Relaxed structures from a DFT study of a Si dangling bond (backed by two Si and one Ge, a centre of the Pb family) near the interface of SiO2 on Si0.75Ge0.25(001) strained to Si

They can include metastable forms and reference structures, such as a clean host or a free molecule. Learned potentials proposed many of the starting structures, and made any amorphous part.

A reaction's end (Ge20H8O70Si113), relaxed in r2SCAN:
211
Lattice="10.8886 0 0 0 10.8886 0 0.5327 0.1803 30.2467" pbc="T T T"
O 2.822 8.2 0.148
O 8.334 2.713 0.241
Si 4.416 4.119 0.63
Si 1.665 7.104 0.592
Si 3.942 9.322 0.626
Si 1.29 1.286 0.707
Si 7.459 7.381 0.749
Si 9.15 9.109 0.738
Si 7.256 1.571 0.756
Si 9.451 3.781 0.83
Si 2.82 5.417 1.838
Si 5.587 8.205 1.934
Si 2.832 0.043 1.966
Si 5.69 2.774 2.05
Si 8.328 5.528 1.957
Si 0.101 8.207 1.959
Si 8.295 10.852 2.087
Si 0.05 2.608 2.175
Si 4.219 1.409 3.32
Si 1.505 4.074 3.31
Si 4.208 6.778 3.251
Si 1.473 9.558 3.337
Si 7.006 4.157 3.391
Si 9.704 6.811 3.368
Si 6.854 9.555 3.4
Si 9.613 1.28 3.513
Si 2.872 8.174 4.644
Si 2.877 2.764 4.704
Ge 5.536 5.45 4.736
Si 8.298 8.191 4.703
Si 8.312 2.759 4.773
Ge 0.142 5.414 4.751
Ge 0.124 10.823 4.834
Ge 5.51 10.914 4.782
Ge 1.516 1.401 6.142
Si 4.191 4.083 6.149
Ge 1.536 6.838 6.121
Ge 6.944 6.845 6.138
Si 4.152 9.503 6.131
Ge 6.93 1.415 6.168
Si 9.662 4.064 6.171
Si 9.609 9.481 6.184
Si 5.545 2.76 7.542
Si 8.3 5.432 7.513
Si 2.867 5.451 7.534
Si 5.541 8.197 7.52
Si 11.003 8.155 7.524
Si 2.838 10.875 7.52
Si 8.29 10.89 7.539
Si 11.011 2.73 7.551
Si 4.177 1.381 8.857
Si 9.632 1.375 8.912
Si 1.509 4.075 8.887
Si 6.944 4.088 8.894
Si 4.201 6.834 8.905
Si 9.649 6.793 8.872
Si 1.471 9.519 8.882
Si 6.911 9.54 8.887
Si 8.291 8.164 10.208
Si 2.874 2.736 10.257
Si 8.291 2.75 10.289
Ge 5.565 5.439 10.288
Ge 10.999 5.409 10.267
Si 2.846 8.207 10.269
Ge 5.513 10.912 10.259
Ge 10.986 10.863 10.292
Si 9.579 9.478 11.639
Ge 1.528 1.373 11.673
Ge 6.869 1.422 11.693
Si 4.205 4.061 11.683
Si 9.651 4.067 11.699
Ge 1.505 6.805 11.668
Ge 6.973 6.837 11.687
Si 4.159 9.572 11.682
Si 11.029 2.715 13.041
Si 10.931 8.123 13.004
Si 5.554 8.24 12.993
Si 8.186 10.819 12.973
Si 2.899 5.429 13.05
Si 8.329 5.438 13.089
Si 2.853 10.912 13.135
Si 5.514 2.78 13.164
Si 9.583 1.273 14.218
Si 4.276 6.865 14.348
Si 1.418 9.444 14.322
Si 1.542 4.065 14.398
Si 6.853 9.535 14.446
Si 6.965 4.135 14.487
Si 9.64 6.815 14.487
Si 4.167 1.419 14.584
Si 10.885 10.773 15.577
Si 8.356 2.641 15.667
Si 2.801 8.119 15.659
Ge 11.072 5.418 15.804
Ge 5.776 5.741 15.842
Si 8.278 8.237 15.801
Si 3.005 2.994 15.949
Ge 5.53 10.897 15.953
O 0.986 1.028 16.207
Si 10.011 3.658 16.966
Si 7.289 1.169 17.138
Si 4.212 4.614 17.091
Si 1.805 6.569 17.107
Si 3.899 9.525 17.124
Si 9.424 9.775 17.102
Si 0.744 2.065 17.424
O 2.254 2.683 17.441
Ge 6.961 7.185 17.5
O 3.025 5.615 17.648
O 8.362 10.917 17.649
O 2.661 10.306 17.897
H 9.541 4.044 18.305
O 6.842 2.059 18.433
O 5.031 4.029 18.376
O 1.099 7.223 18.418
O 9.983 8.982 18.427
H 3.931 1.702 18.546
Si 5.341 8.54 18.629
H 2.883 10.901 18.619
H 4.49 1.234 18.681
O 11.181 1.228 18.737
Si 6.323 3.424 19.129
O 7.537 4.501 19.228
O 9.601 6.435 19.211
Si 10.642 7.691 19.166
Si 8.019 6.053 19.405
O 5.854 9.876 19.474
O 4.808 7.495 19.789
Si 10.916 1.248 20.329
O 5.837 3.058 20.612
O 9.332 1.183 20.712
O 11.07 8.155 20.656
O 0.672 2.615 20.869
O 0.721 10.797 20.943
O 7.761 6.388 20.99
Si 5.639 10.383 21.006
O 4.641 0.753 21.15
O 3.256 2.949 21.255
Si 4.586 7.631 21.392
Si 4.715 2.333 21.51
O 1.594 4.967 21.617
Si 10.968 9.459 21.606
O 7.062 10.861 21.565
O 3.05 7.258 21.723
Si 8.61 0.259 21.843
Si 1.775 3.348 21.786
O 4.973 9.15 21.824
O 9.392 9.732 21.884
O 5.52 6.617 22.225
Si 7.04 6.117 22.423
Si 2.325 6.07 22.548
O 7.049 4.551 22.866
O 5.215 2.571 23.031
O 0.831 9.183 23.001
O 8.728 0.997 23.268
O 1.491 2.83 23.287
O 3.458 5.238 23.35
O 1.327 6.696 23.646
O 7.702 6.987 23.618
Si 6.236 3.533 23.845
H 1.964 3.22 24.03
Si 0.676 8.078 24.17
O 10.021 7.79 24.464
Si 8.098 1.223 24.73
O 7.216 2.582 24.705
O 5.38 4.431 24.888
Si 3.931 5.137 24.882
Si 8.599 7.244 24.939
O 7.197 10.812 25.141
O 4.025 6.599 25.55
O 1.373 8.612 25.508
O 2.786 4.197 25.551
O 9.336 1.441 25.746
O 8.76 5.835 25.74
O 7.973 8.382 25.917
O 5.451 8.837 25.938
Si 6.892 9.568 26.149
H 2.817 10.616 26.062
O 0.767 2.703 26.375
Si 4.543 7.679 26.643
Si 2.146 9.453 26.652
Si 2.043 3.577 26.844
Si 10.166 2.249 26.865
O 9.366 3.624 27.206
Si 8.977 5.203 27.216
O 3.26 8.433 27.284
O 3.107 2.623 27.593
O 5.278 4.163 27.644
O 6.929 10.198 27.647
O 5.396 6.844 27.749
O 1.627 4.805 27.799
O 1.089 9.974 27.764
O 10.178 6.045 27.936
O 5.371 1.457 27.961
O 7.598 5.37 28.034
O 10.359 1.212 28.102
Si 4.567 2.829 28.25
Si 6.017 5.456 28.316
Si 6.156 0.248 28.715
Si 0.584 5.546 28.783
Si 11.029 10.786 28.792
O 9.92 9.768 29.407
O 1.387 6.75 29.502
O 5.106 10.21 29.532
H 7.708 7.329 29.56
O 7.223 0.955 29.694
O 4.433 3.122 29.839
O 10.932 4.464 29.846
O 5.769 5.375 29.924
H 2.349 2.426 29.982
O 0.978 0.354 30.093

A reaction's end (Ge20H8O70Si113), relaxed in HSE06:
211
Lattice="10.8886 0 0 0 10.8886 0 0.5327 0.1803 30.2467" pbc="T T T"
O 2.827 8.199 0.174
O 8.329 2.72 0.27
Si 4.427 4.13 0.643
Si 1.672 7.103 0.609
Si 3.946 9.32 0.646
Si 1.298 1.278 0.719
Si 7.256 1.573 0.776
Si 7.471 7.386 0.776
Si 9.161 9.115 0.756
Si 9.449 3.784 0.851
Si 2.832 5.423 1.853
Si 5.593 8.206 1.949
Si 2.83 0.035 1.984
Si 8.33 5.53 1.981
Si 0.106 8.205 1.973
Si 5.689 2.775 2.062
Si 8.298 10.855 2.1
Si 0.056 2.605 2.179
Si 4.217 1.409 3.327
Si 1.512 4.073 3.312
Si 4.213 6.782 3.262
Si 1.476 9.553 3.35
Si 7.006 4.156 3.402
Si 9.707 6.813 3.38
Si 6.86 9.555 3.408
Si 9.618 1.283 3.52
Si 2.879 2.765 4.707
Ge 5.537 5.451 4.744
Si 2.876 8.174 4.651
Si 8.301 8.192 4.707
Si 8.315 2.76 4.775
Ge 0.148 5.411 4.753
Ge 0.125 10.822 4.84
Ge 5.511 10.915 4.785
Ge 1.518 1.402 6.144
Ge 1.539 6.836 6.123
Ge 6.945 6.846 6.141
Si 4.154 9.503 6.133
Ge 6.932 1.415 6.169
Si 4.19 4.083 6.152
Si 9.664 4.063 6.171
Si 9.608 9.481 6.187
Si 11.008 2.729 7.549
Si 5.546 2.761 7.539
Si 2.868 5.449 7.533
Si 8.302 5.43 7.509
Si 5.54 8.199 7.52
Si 11.002 8.155 7.519
Si 2.841 10.874 7.518
Si 8.29 10.889 7.537
Si 4.181 1.38 8.85
Si 9.629 1.376 8.906
Si 1.508 4.073 8.878
Si 6.945 4.088 8.885
Si 4.197 6.837 8.899
Si 9.648 6.793 8.862
Si 1.47 9.519 8.871
Si 6.911 9.54 8.881
Si 2.873 2.733 10.239
Si 8.29 8.162 10.194
Si 8.287 2.749 10.279
Ge 5.565 5.441 10.274
Ge 10.997 5.409 10.255
Si 2.84 8.21 10.258
Ge 5.517 10.914 10.254
Ge 10.983 10.86 10.28
Si 9.577 9.473 11.625
Ge 1.528 1.371 11.655
Ge 6.873 1.422 11.694
Si 4.2 4.059 11.659
Si 9.643 4.069 11.682
Ge 1.498 6.808 11.656
Ge 6.968 6.841 11.674
Si 4.153 9.575 11.667
Si 11.026 2.717 13.012
Si 2.9 5.431 13.021
Si 10.919 8.12 12.995
Si 5.545 8.243 12.973
Si 8.198 10.812 12.966
Si 5.5 2.784 13.144
Si 8.321 5.436 13.069
Si 2.847 10.909 13.12
Si 9.602 1.274 14.202
Si 4.266 6.864 14.32
Si 1.419 9.434 14.305
Si 1.527 4.079 14.357
Si 6.838 9.542 14.424
Si 6.949 4.139 14.458
Si 9.616 6.815 14.472
Si 4.149 1.427 14.561
Si 8.331 2.626 15.613
Si 2.809 8.115 15.643
Si 10.882 10.754 15.565
Ge 11.059 5.416 15.772
Ge 5.768 5.751 15.815
Si 8.23 8.222 15.785
Si 2.98 3.021 15.903
Ge 5.526 10.92 15.924
O 1.011 0.918 16.303
Si 9.975 3.644 16.904
Si 7.281 1.173 17.117
Si 4.206 4.623 17.064
Si 1.795 6.566 17.077
Si 3.908 9.561 17.073
Si 9.389 9.756 17.057
Si 0.7 2.058 17.406
O 2.19 2.73 17.386
Ge 6.911 7.195 17.509
O 3.013 5.615 17.619
O 8.353 10.914 17.605
H 2.819 10.355 17.688
H 9.505 4.032 18.243
O 5.038 4.053 18.34
H 3.367 1.893 18.369
O 6.902 2.095 18.396
O 1.078 7.225 18.378
O 9.971 8.97 18.375
Si 5.293 8.573 18.637
O 4.139 1.39 18.66
O 11.175 1.295 18.769
Si 6.302 3.411 19.105
Si 10.618 7.684 19.127
O 7.509 4.506 19.223
O 9.578 6.432 19.173
H 3.826 0.837 19.376
Si 8 6.047 19.4
O 5.854 9.861 19.508
O 4.737 7.526 19.78
Si 10.916 1.258 20.358
O 5.831 3.042 20.592
O 11.053 8.159 20.609
O 9.337 1.184 20.745
O 0.676 2.601 20.938
O 0.718 10.786 20.922
O 7.783 6.382 20.989
Si 5.653 10.359 21.041
O 4.652 0.723 21.227
O 3.259 2.924 21.287
Si 4.577 7.622 21.392
Si 4.729 2.322 21.51
Si 10.966 9.445 21.579
O 7.076 10.84 21.587
O 1.605 4.946 21.665
O 3.05 7.243 21.748
Si 1.791 3.33 21.837
Si 8.619 0.245 21.863
O 4.983 9.126 21.85
O 9.398 9.72 21.876
O 5.533 6.601 22.185
Si 7.053 6.119 22.416
Si 2.332 6.062 22.581
O 7.06 4.561 22.877
O 5.241 2.579 23.022
O 0.833 9.155 22.966
O 8.742 0.96 23.295
O 1.524 2.816 23.339
O 3.47 5.244 23.382
O 7.706 6.99 23.614
O 1.329 6.694 23.67
Si 6.25 3.535 23.845
H 1.986 3.22 24.077
Si 0.676 8.084 24.162
O 10.023 7.801 24.464
Si 8.106 1.222 24.746
O 7.236 2.583 24.694
O 5.387 4.41 24.899
Si 3.948 5.13 24.907
Si 8.6 7.256 24.936
O 7.194 10.829 25.176
O 1.373 8.652 25.484
O 2.795 4.206 25.581
O 4.058 6.59 25.569
O 8.768 5.858 25.75
O 9.344 1.454 25.755
O 7.971 8.397 25.907
O 5.453 8.841 25.97
H 2.83 10.628 26.084
Si 6.892 9.577 26.169
O 0.776 2.709 26.401
Si 2.143 9.461 26.649
Si 4.546 7.679 26.662
Si 10.171 2.258 26.875
Si 2.05 3.582 26.869
O 9.372 3.636 27.206
Si 8.985 5.215 27.22
O 3.245 8.424 27.274
O 3.118 2.634 27.613
O 5.297 4.164 27.665
O 6.926 10.2 27.669
O 1.628 4.8 27.828
O 5.39 6.846 27.776
O 1.08 9.973 27.759
O 10.187 6.046 27.945
O 5.372 1.463 27.994
O 7.604 5.386 28.034
O 10.359 1.211 28.104
Si 4.576 2.838 28.271
Si 6.027 5.461 28.332
Si 6.158 0.251 28.739
Si 0.584 5.547 28.803
Si 11.033 10.788 28.794
O 9.933 9.773 29.428
O 1.391 6.743 29.527
H 7.725 7.324 29.589
O 5.113 10.215 29.561
O 7.223 0.957 29.716
O 4.431 3.144 29.854
O 10.919 4.478 29.868
O 5.789 5.376 29.938
H 2.387 2.418 30.014
O 0.994 0.363 30.081

A reaction's end (Ge20H8O70Si113), relaxed in HSE06:
211
Lattice="10.8886 0 0 0 10.8886 0 0.5327 0.1803 30.2467" pbc="T T T"
O 2.83 8.192 0.175
O 8.331 2.713 0.27
Si 4.418 4.123 0.641
Si 1.675 7.096 0.612
Si 3.949 9.314 0.647
Si 1.295 1.269 0.717
Si 7.257 1.565 0.77
Si 7.471 7.378 0.781
Si 9.162 9.105 0.76
Si 9.45 3.776 0.856
Si 2.832 5.418 1.859
Si 2.83 0.03 1.982
Si 8.331 5.523 1.984
Si 0.108 8.198 1.976
Si 5.594 8.201 1.954
Si 5.688 2.768 2.056
Si 8.299 10.85 2.099
Si 0.058 2.598 2.182
Si 4.218 1.405 3.326
Si 1.512 4.068 3.316
Si 4.214 6.779 3.268
Si 7.004 4.149 3.401
Si 9.709 6.808 3.382
Si 1.477 9.549 3.352
Si 6.862 9.552 3.41
Si 9.617 1.278 3.523
Si 2.882 2.762 4.71
Ge 5.54 5.447 4.747
Si 2.879 8.172 4.657
Si 8.305 8.19 4.709
Si 8.317 2.758 4.778
Ge 0.15 5.409 4.758
Ge 0.127 10.82 4.842
Ge 5.513 10.913 4.786
Ge 1.521 1.401 6.147
Ge 1.542 6.835 6.129
Ge 6.949 6.844 6.143
Si 4.159 9.503 6.138
Ge 6.934 1.413 6.173
Si 4.193 4.081 6.156
Si 9.666 4.062 6.175
Si 9.611 9.479 6.191
Si 5.549 2.76 7.543
Si 2.873 5.449 7.538
Si 8.307 5.432 7.514
Si 5.546 8.198 7.523
Si 11.006 8.155 7.525
Si 2.846 10.876 7.522
Si 8.295 10.889 7.541
Si 11.015 2.732 7.553
Si 4.181 1.386 8.858
Si 9.636 1.378 8.908
Si 1.513 4.076 8.887
Si 6.95 4.087 8.888
Si 4.205 6.837 8.903
Si 9.652 6.795 8.871
Si 1.479 9.519 8.875
Si 6.917 9.54 8.886
Si 8.297 8.167 10.206
Si 2.88 2.744 10.256
Si 8.294 2.752 10.281
Ge 5.572 5.441 10.278
Ge 11.003 5.415 10.264
Si 2.848 8.208 10.263
Ge 5.518 10.915 10.254
Ge 10.997 10.867 10.28
Si 9.596 9.482 11.626
Ge 1.532 1.378 11.667
Ge 6.873 1.427 11.687
Si 4.21 4.073 11.679
Si 9.65 4.072 11.688
Ge 1.51 6.81 11.668
Ge 6.974 6.838 11.68
Si 4.158 9.576 11.671
Si 8.208 10.825 12.95
Si 11.029 2.725 13.026
Si 10.939 8.133 13.002
Si 5.546 8.238 12.977
Si 2.906 5.44 13.051
Si 8.331 5.44 13.078
Si 2.858 10.915 13.124
Si 5.517 2.788 13.153
Si 9.584 1.291 14.205
Si 1.426 9.457 14.321
Si 1.546 4.065 14.38
Si 4.263 6.89 14.355
Si 6.875 9.528 14.395
Si 6.965 4.143 14.474
Si 9.642 6.819 14.469
Si 4.168 1.425 14.563
Si 10.878 10.787 15.556
Si 8.364 2.66 15.655
Si 2.817 8.17 15.691
Ge 11.085 5.431 15.779
Ge 5.764 5.744 15.826
Si 8.264 8.227 15.775
Si 2.991 2.986 15.935
Ge 5.586 10.909 15.878
O 0.969 1.014 16.235
Si 10.026 3.67 16.944
Si 7.294 1.177 17.111
Si 4.189 4.61 17.064
Si 1.807 6.588 17.097
Si 3.986 9.612 17.099
Si 9.406 9.774 17.056
Si 0.752 2.075 17.431
O 2.248 2.707 17.423
Ge 6.948 7.176 17.481
O 3.021 5.628 17.627
O 8.365 10.923 17.615
O 2.994 10.717 17.813
O 5.001 3.994 18.333
H 9.544 4.075 18.272
O 6.794 2.036 18.404
O 1.089 7.231 18.413
O 9.978 8.969 18.367
Si 5.367 8.558 18.629
H 2.676 10.517 18.694
O 11.168 1.27 18.757
Si 6.293 3.409 19.091
Si 10.613 7.69 19.136
O 7.513 4.482 19.171
O 9.58 6.432 19.188
Si 8.003 6.027 19.382
O 5.931 9.863 19.476
O 4.832 7.517 19.792
H 2.637 9.102 19.971
Si 10.877 1.302 20.341
H 2.746 9.727 20.362
O 5.805 3.079 20.578
O 11.021 8.191 20.618
O 9.295 1.245 20.725
O 0.639 2.659 20.889
O 4.603 0.769 21.038
O 7.76 6.326 20.974
Si 5.636 10.418 20.971
O 0.648 10.836 20.956
O 3.228 2.961 21.252
Si 4.619 7.663 21.396
Si 4.686 2.334 21.461
O 1.598 4.997 21.633
Si 10.889 9.482 21.578
O 7.015 10.963 21.578
O 3.09 7.264 21.728
Si 8.573 0.3 21.836
Si 1.759 3.377 21.794
O 4.984 9.191 21.812
O 9.31 9.749 21.815
O 5.562 6.674 22.241
Si 7.057 6.102 22.421
Si 2.343 6.097 22.555
O 7.005 4.543 22.871
O 5.203 2.536 22.982
O 0.741 9.202 22.973
O 8.744 0.966 23.287
O 1.478 2.857 23.292
O 3.46 5.256 23.363
O 1.348 6.75 23.636
O 7.775 6.946 23.6
Si 6.201 3.497 23.823
H 1.934 3.253 24.039
Si 0.675 8.117 24.163
O 10.049 7.788 24.534
Si 8.091 1.21 24.735
O 7.191 2.55 24.672
O 5.335 4.355 24.886
Si 3.92 5.118 24.892
Si 8.615 7.23 24.952
O 7.198 10.801 25.159
O 1.415 8.704 25.452
O 2.746 4.212 25.555
O 4.058 6.569 25.569
O 9.317 1.459 25.753
O 8.767 5.832 25.765
O 7.952 8.367 25.903
O 5.441 8.83 25.961
H 2.869 10.647 26.146
Si 6.884 9.559 26.16
O 0.762 2.694 26.401
Si 4.542 7.664 26.658
Si 2.162 9.47 26.66
Si 10.158 2.244 26.878
Si 2.035 3.575 26.857
O 9.367 3.621 27.229
Si 8.983 5.2 27.239
O 3.241 8.405 27.274
O 3.122 2.636 27.586
O 5.303 4.158 27.661
O 6.917 10.194 27.656
O 1.621 4.788 27.827
O 5.393 6.838 27.772
O 1.079 9.957 27.762
O 5.366 1.457 27.995
O 10.186 6.036 27.959
O 10.347 1.187 28.097
O 7.605 5.38 28.052
Si 4.572 2.835 28.263
Si 6.026 5.455 28.335
Si 6.157 0.244 28.734
Si 0.586 5.537 28.809
Si 11.029 10.772 28.795
O 9.932 9.756 29.43
O 1.398 6.731 29.53
H 7.724 7.319 29.595
O 5.117 10.207 29.56
O 7.227 0.949 29.708
O 4.416 3.145 29.844
O 10.926 4.468 29.876
O 5.778 5.373 29.94
H 2.382 2.406 30.006
O 0.986 0.356 30.081
